Relaxed crystal structures

TiV2O6 (P41212), relaxed in r2SCAN+U:
{"group": "P4_12_12", "cell": {"a": 3.772, "c": 28.399}, "sites": [["Ti", "4a", 0.2558, 0.2558, 0], ["V", "8b", 0.3095, 0.2499, 0.3321], ["O", "8b", 0.2499, 0.2501, 0.0693], ["O", "8b", 0.2619, 0.2499, 0.2653], ["O", "8b", 0.2554, 0.2501, 0.404]]}

TiV2O6 (C2/m), relaxed in r2SCAN+U:
{"group": "C2/m", "cell": {"a": 10.621, "b": 5.319, "c": 5.124, "beta": 124.36}, "sites": [["Ti", "2a", 0, 0, 0], ["V", "4i", 0.7716, 0, 0.1516], ["O", "4i", 0.8455, 0, 0.5375], ["O", "8j", 0.1225, 0.2373, -0.0538]]}

TiV2O6 (C2/m), relaxed in r2SCAN+U:
{"group": "C2/m", "cell": {"a": 13.846, "b": 2.992, "c": 4.611, "beta": 88.08}, "sites": [["Ti", "2a", 0, 0, 0], ["V", "4i", 0.1602, 0.5, 0.4807], ["O", "4i", 0.1003, 0, 0.2976], ["O", "4i", 0.0645, 0.5, 0.8001], ["O", "4i", 0.2252, 0, 0.7027]]}

TiV2O6 (Pmn21), relaxed in r2SCAN+U:
{"group": "Pmn2_1", "cell": {"a": 2.974, "b": 54.147, "c": 4.496}, "sites": [["V", "2a", 0, 0.0207, 0.0093], ["V", "2a", 0, 0.1027, 0.0093], ["V", "2a", 0, 0.1847, 0.0093], ["V", "2a", 0, 0.2667, 0.009], ["V", "2a", 0, 0.6927, 0.0096], ["V", "2a", 0, 0.7746, 0.0093], ["V", "2a", 0, 0.8566, 0.0093], ["V", "2a", 0, 0.9387, 0.0093], ["Ti", "2a", 0, 0.3496, 0.0024], ["Ti", "2a", 0, 0.4355, 0.003], ["Ti", "2a", 0, 0.5215, 0.0031], ["Ti", "2a", 0, 0.6075, 0.0033], ["O", "2a", 0, 0.0449, 0.2819], ["O", "2a", 0, 0.127, 0.2819], ["O", "2a", 0, 0.209, 0.2818], ["O", "2a", 0, 0.2912, 0.2804], ["O", "2a", 0, 0.7171, 0.2808], ["O", "2a", 0, 0.7989, 0.2819], ["O", "2a", 0, 0.8809, 0.2819], ["O", "2a", 0, 0.9629, 0.2819], ["O", "2a", 0, 0.9964, 0.6805], ["O", "2a", 0, 0.0784, 0.6805], ["O", "2a", 0, 0.1604, 0.6806], ["O", "2a", 0, 0.2424, 0.6811], ["O", "2a", 0, 0.6672, 0.6984], ["O", "2a", 0, 0.7503, 0.6812], ["O", "2a", 0, 0.8324, 0.6806], ["O", "2a", 0, 0.9144, 0.6805], ["O", "2a", 0, 0.3762, 0.3022], ["O", "2a", 0, 0.4623, 0.3004], ["O", "2a", 0, 0.5483, 0.3005], ["O", "2a", 0, 0.634, 0.3027], ["O", "2a", 0, 0.3239, 0.6879], ["O", "2a", 0, 0.4088, 0.7051], ["O", "2a", 0, 0.4947, 0.7058], ["O", "2a", 0, 0.5807, 0.7053]]}

TiV2O6 (P-1), relaxed in r2SCAN+U:
{"group": "P-1", "cell": {"a": 6.369, "b": 3.727, "c": 19.312, "alpha": 89.89, "beta": 106.32, "gamma": 73.09}, "sites": [["V", "2i", 0.6106, 0.1928, 0.2432], ["V", "2i", 0.6095, 0.1947, 0.5726], ["V", "2i", 0.6045, 0.1987, 0.9065], ["Ti", "2i", 0.7974, 0.1012, 0.1018], ["V", "2i", 0.7981, 0.1434, 0.4371], ["Ti", "2i", 0.7956, 0.104, 0.7682], ["O", "2i", 0.7329, 0.1303, 0.3324], ["O", "2i", 0.7314, 0.1337, 0.661], ["O", "2i", 0.7339, 0.1338, 0.9954], ["O", "2i", 0.4772, 0.2604, 0.1183], ["O", "2i", 0.4746, 0.264, 0.4503], ["O", "2i", 0.472, 0.2657, 0.7831], ["O", "2i", 0.8871, 0.0552, 0.2102], ["O", "2i", 0.8854, 0.0511, 0.5425], ["O", "2i", 0.8837, 0.0588, 0.8754], ["O", "2i", 0.2842, 0.3564, 0.2396], ["O", "2i", 0.2723, 0.3612, 0.5671], ["O", "2i", 0.2815, 0.3595, 0.9047]]}

TiV2O6 (C2/m), relaxed in r2SCAN+U:
{"group": "C2/m", "cell": {"a": 12.132, "b": 3.766, "c": 18.536, "beta": 82.19}, "sites": [["V", "4i", 0.6401, 0, 0.2434], ["V", "4i", 0.138, 0, 0.0942], ["V", "4i", 0.6274, 0, 0.4392], ["V", "4i", 0.9243, 0, 0.4282], ["Ti", "4i", 0.831, 0, 0.1018], ["Ti", "4i", 0.9482, 0, 0.2309], ["O", "4i", 0.636, 0, 0.3336], ["O", "4i", 0.1327, 0, 0.0047], ["O", "4i", 0.6604, 0, 0.1182], ["O", "4i", 0.1203, 0, 0.2165], ["O", "4i", 0.8026, 0, 0.2119], ["O", "4i", 0.9758, 0, 0.1238], ["O", "4i", 0.4808, 0, 0.2365], ["O", "4i", 0.298, 0, 0.0965], ["O", "4i", 0.9322, 0, 0.3389], ["O", "4i", 0.7617, 0, 0.4439], ["O", "4i", 0.5828, 0.5, 0.4466], ["O", "4i", 0.9314, 0.5, 0.4535]]}

TiV2O6 (P2/c), relaxed in r2SCAN+U:
{"group": "P2/c", "cell": {"a": 19.324, "b": 3.724, "c": 12.186, "beta": 107.12}, "sites": [["Ti", "4g", 0.1017, 0.2502, 0.1488], ["Ti", "4g", 0.2318, 0.2493, 0.3522], ["V", "4g", 0.0934, 0.2496, 0.4477], ["V", "4g", 0.2431, 0.2512, 0.0554], ["V", "4g", 0.4274, 0.2544, 0.4455], ["V", "4g", 0.4369, 0.2101, 0.1493], ["O", "4g", 0.0045, 0.2499, 0.3829], ["O", "4g", 0.0952, 0.2497, 0.6092], ["O", "4g", 0.1182, 0.2505, 0.9886], ["O", "4g", 0.1246, 0.2498, 0.3082], ["O", "4g", 0.2101, 0.25, 0.1936], ["O", "4g", 0.2169, 0.2489, 0.514], ["O", "4g", 0.2396, 0.2505, 0.8922], ["O", "4g", 0.3322, 0.2529, 0.1166], ["O", "4g", 0.339, 0.2507, 0.3845], ["O", "4g", 0.4329, 0.2533, 0.6138], ["O", "4g", 0.4503, 0.2482, 0.9875], ["O", "4g", 0.4571, 0.2417, 0.3073]]}

TiV2O6 (C2/m), relaxed in r2SCAN+U:
{"group": "C2/m", "cell": {"a": 12.132, "b": 3.752, "c": 19.226, "beta": 106.61}, "sites": [["V", "4i", 0.7996, 0, 0.2398], ["V", "4i", 0.793, 0, 0.571], ["V", "4i", 0.8018, 0, 0.9058], ["Ti", "4i", 0.8995, 0, 0.1015], ["V", "4i", 0.9053, 0, 0.4315], ["Ti", "4i", 0.8999, 0, 0.7656], ["O", "4i", 0.8638, 0, 0.3299], ["O", "4i", 0.8635, 0, 0.6599], ["O", "4i", 0.8654, 0, 0.995], ["O", "4i", 0.738, 0, 0.1193], ["O", "4i", 0.7469, 0, 0.453], ["O", "4i", 0.7395, 0, 0.7837], ["O", "4i", 0.9414, 0, 0.2104], ["O", "4i", 0.9466, 0, 0.5454], ["O", "4i", 0.9425, 0, 0.8752], ["O", "4i", 0.6385, 0, 0.2389], ["O", "4i", 0.6371, 0, 0.5694], ["O", "4i", 0.6399, 0, 0.904]]}

TiV2O6 (Pmn21), relaxed in r2SCAN+U:
{"group": "Pmn2_1", "cell": {"a": 2.975, "b": 27.065, "c": 4.497}, "sites": [["Ti", "2a", 0, 0.043, 0.001], ["Ti", "2a", 0, 0.8711, 0.0002], ["V", "2a", 0, 0.2133, 0.0074], ["V", "2a", 0, 0.3773, 1.0071], ["V", "2a", 0, 0.5413, 1.0071], ["V", "2a", 0, 0.7054, 1.0068], ["O", "2a", 0, 0.096, 0.301], ["O", "2a", 0, 0.1625, 0.6961], ["O", "2a", 0, 0.2621, 0.2788], ["O", "2a", 0, 0.3287, 0.679], ["O", "2a", 0, 0.4259, 0.2797], ["O", "2a", 0, 0.4928, 0.6784], ["O", "2a", 0, 0.5899, 0.2796], ["O", "2a", 0, 0.6568, 0.6789], ["O", "2a", 0, 0.7543, 0.2783], ["O", "2a", 0, 0.8199, 0.6856], ["O", "2a", 0, 0.9242, 0.3004], ["O", "2a", 0, 0.9897, 0.7021]]}
